Relaxed surfaces of Y7Zn2H10 (I4/mmm)

Miller indices refer to the conventional cell with roughly a = 3.7 Å, c = 39.9 Å. A slab's termination, or an adsorbate's site, needn't be the most stable one. Unless it was free, the lattice is the bulk crystal's, which may come from another functional.

A (109) slab (40 H, 28 Y and 8 Zn atoms), relaxed in r2SCAN:
76
Lattice="3.6573 0 0 -1.8287 25.8768 0 0 0 25.6529" pbc="T T F"
H 1.829 5.573 7.541
H 0 8.815 7.728
H 0 20.154 7.7
H 1.829 11.981 7.943
H 1.829 23.335 7.89
Y 1.829 3.388 8.358
Y 0 6.593 8.49
Y 0 17.942 8.451
Y 1.829 9.842 8.737
Y 1.829 21.187 8.676
Zn 0 1.009 8.822
Y 0 24.379 8.845
Y 0 13.035 8.898
Zn 1.829 15.554 8.871
H 0 4.44 9.007
H 1.829 19.003 9.1
H 1.829 7.656 9.172
H 0 10.869 9.416
H 0 22.214 9.365
H 1.829 3.339 10.523
H 0 6.502 10.649
H 0 17.883 10.606
H 1.829 21.059 10.824
H 1.829 9.711 10.882
Y 1.829 1.2 11.191
Y 0 15.733 11.246
Y 0 4.339 11.292
Zn 1.829 24.566 11.321
Y 1.829 7.538 11.445
Zn 1.829 13.218 11.371
Y 1.829 18.879 11.385
Y 0 22.066 11.646
Y 0 10.711 11.701
H 0 2.214 12.002
H 1.829 5.369 12.123
H 1.829 16.737 12.064
H 0 19.903 12.208
H 0 8.543 12.264
H 1.829 1.051 13.389
H 0 15.568 13.445
H 0 4.225 13.53
H 1.829 18.734 13.589
H 1.829 7.38 13.651
Y 0 13.405 14.006
Y 0 24.76 13.952
Y 0 2.057 14.208
Zn 1.829 10.905 14.332
Y 1.829 16.592 14.268
Zn 1.829 22.253 14.282
Y 1.829 5.256 14.361
Y 0 19.738 14.407
Y 0 8.394 14.462
H 1.829 14.412 14.829
H 1.829 25.76 14.77
H 1.829 3.092 15.004
H 0 17.588 15.047
H 0 6.255 15.13
H 0 24.602 16.237
H 0 13.257 16.288
H 0 1.938 16.481
H 1.829 5.154 16.646
H 1.829 16.468 16.553
Zn 1.829 8.585 16.831
Y 0 11.092 16.807
Zn 1.829 19.917 16.782
Y 0 22.436 16.755
Y 1.829 25.629 16.916
Y 1.829 14.284 16.977
Y 1.829 3.001 17.163
Y 0 17.529 17.202
Y 0 6.206 17.294
H 1.829 23.49 17.71
H 1.829 12.136 17.763
H 1.829 0.78 17.924
H 0 15.317 17.953
H 0 4.022 18.112

A (107) slab (40 H, 28 Y and 8 Zn atoms), relaxed in r2SCAN with the first 28 atoms held:
76
Lattice="3.6573 0 0 -1.8287 23.7193 0 0 0 27.8264" pbc="T T F"
Y 0 18.597 11.722
H 1.829 12.562 12.198
H 0 9.392 12.338
Zn 1.829 16.107 12.298
H 0 22.837 12.269
H 1.829 19.667 12.408
H 1.829 6.223 12.479
Y 0 13.655 12.899
Y 1.829 10.507 13.052
Y 0 7.291 13.164
Y 1.829 4.143 13.317
H 0 11.575 13.737
H 1.829 21.851 13.808
Zn 0 1.691 13.918
H 1.829 8.406 13.878
H 0 18.68 13.948
H 0 5.236 14.018
Y 0 22.921 14.494
Y 1.829 19.772 14.648
Y 0 16.623 14.801
H 1.829 10.588 15.277
H 0 20.864 15.348
H 0 7.419 15.417
Zn 1.829 14.133 15.377
H 1.829 17.693 15.487
H 1.829 4.25 15.558
Y 0 11.681 15.978
Y 1.829 8.533 16.132
H 0 2.018 7.547
H 0 22.545 7.732
Y 1.829 3.048 8.484
Y 1.829 23.671 8.573
Y 0 20.458 8.731
H 1.829 14.498 9.001
H 1.829 1.019 9.164
H 0 11.374 9.167
H 1.829 8.215 9.323
H 1.829 21.577 9.282
Zn 1.829 18.131 9.39
Y 0 15.641 9.822
Y 1.829 12.489 10.056
Y 0 9.297 10.181
Y 1.829 6.132 10.312
H 0 13.573 10.612
H 0 0.076 10.727
Zn 0 3.678 10.765
H 1.829 10.395 10.768
H 0 7.206 10.884
H 0 20.663 10.872
Y 1.829 1.171 11.434
Y 1.829 21.735 11.57
Y 0 5.331 16.258
Y 1.829 2.191 16.406
H 0 9.604 16.813
H 1.829 19.857 16.903
H 1.829 6.445 16.969
Zn 1.829 23.445 17.014
H 0 3.269 17.102
H 0 16.682 17.069
Y 0 20.9 17.597
Y 1.829 17.795 17.666
Y 0 14.628 17.845
Zn 1.829 12.104 18.301
H 1.829 8.669 18.408
H 0 18.813 18.434
H 0 5.48 18.54
H 1.829 2.32 18.677
H 1.829 15.735 18.673
Y 0 9.763 18.974
Y 1.829 6.586 19.127
Y 0 3.384 19.25
Y 1.829 0.23 19.369
Zn 1.829 21.507 19.871
H 0 7.682 19.98
H 1.829 4.498 20.139
H 0 1.334 20.245

A (105) slab (40 H, 28 Y and 8 Zn atoms), relaxed in r2SCAN:
76
Lattice="3.6573 0 0 -1.8287 21.9624 0 0 0 28.9009" pbc="T T F"
Zn 1.829 10.414 7.863
H 1.829 6.849 8
H 1.829 16.27 8.227
H 0 3.753 8.544
Y 0 8.052 8.713
H 0 13.233 8.92
Y 0 17.412 9.015
H 1.829 0.655 9.127
Y 1.829 4.97 9.28
Y 1.829 14.34 9.513
H 0 6.093 9.704
Y 0 1.84 9.835
Y 0 11.294 10.032
H 0 15.509 9.969
H 1.829 3.001 10.269
Y 0 20.7 10.402
H 1.829 12.423 10.585
H 1.829 21.835 10.818
Zn 1.829 8.848 10.969
Zn 1.829 18.325 11.185
H 1.829 5.354 11.396
H 1.829 14.753 11.646
Y 0 6.509 11.94
H 0 2.243 11.961
H 0 11.627 12.242
Y 0 15.934 12.19
Y 1.829 3.425 12.509
H 0 21.077 12.539
Y 1.829 12.841 12.804
Y 0 0.287 13.058
H 0 4.58 13.084
H 0 14.011 13.328
Y 0 9.718 13.394
H 1.829 1.473 13.646
Y 0 19.141 13.637
H 1.829 10.89 13.894
H 1.829 20.32 14.195
Zn 1.829 7.352 14.33
Zn 1.829 16.778 14.571
H 1.829 3.811 14.706
H 1.829 13.241 15.007
H 0 0.695 15.255
Y 0 4.989 15.264
Y 0 14.413 15.507
H 0 10.12 15.573
Y 1.829 1.882 15.843
H 0 19.551 15.817
Y 1.829 11.289 16.097
H 0 3.053 16.361
Y 1.829 20.706 16.392
Y 0 8.197 16.711
H 0 12.504 16.659
H 0 21.888 16.94
Y 0 17.622 16.96
H 1.829 9.378 17.255
H 1.829 18.777 17.505
Zn 1.829 5.806 17.716
Zn 1.829 15.282 17.932
H 1.829 2.296 18.083
H 1.829 11.707 18.316
Y 0 3.431 18.498
H 1.829 21.13 18.632
H 0 8.622 18.932
Y 0 12.837 18.868
Y 1.829 0.329 19.065
H 0 18.038 19.197
Y 1.829 9.79 19.388
Y 1.829 19.161 19.621
H 0 1.513 19.774
Y 0 6.719 19.886
H 0 10.898 19.981
Y 0 16.079 20.188
H 0 20.378 20.357
H 1.829 7.861 20.674
H 1.829 17.282 20.901
Zn 1.829 13.717 21.038

A (001) slab (10 H, 7 Y and 2 Zn atoms), relaxed in r2SCAN with the first 9 atoms held:
19
Lattice="3.6573 0 0 0 3.6573 0 0 0 33.4832" pbc="T T F"
Y 0 0 12.786
Zn 1.829 1.829 14.572
Y 0 0 16.312
H 1.829 0 17.61
H 0 1.829 17.61
Y 1.829 1.829 18.879
H 1.829 0 20.202
H 0 1.829 20.202
Y 0 0 21.526
Y 0 0 7.705
H 1.829 0 8.915
H 0 1.829 8.915
Y 1.829 1.829 10.232
H 1.829 0 11.517
H 0 1.829 11.517
H 1.829 0 22.83
H 0 1.829 22.83
Y 1.829 1.829 24.123
Zn 0 0 25.714
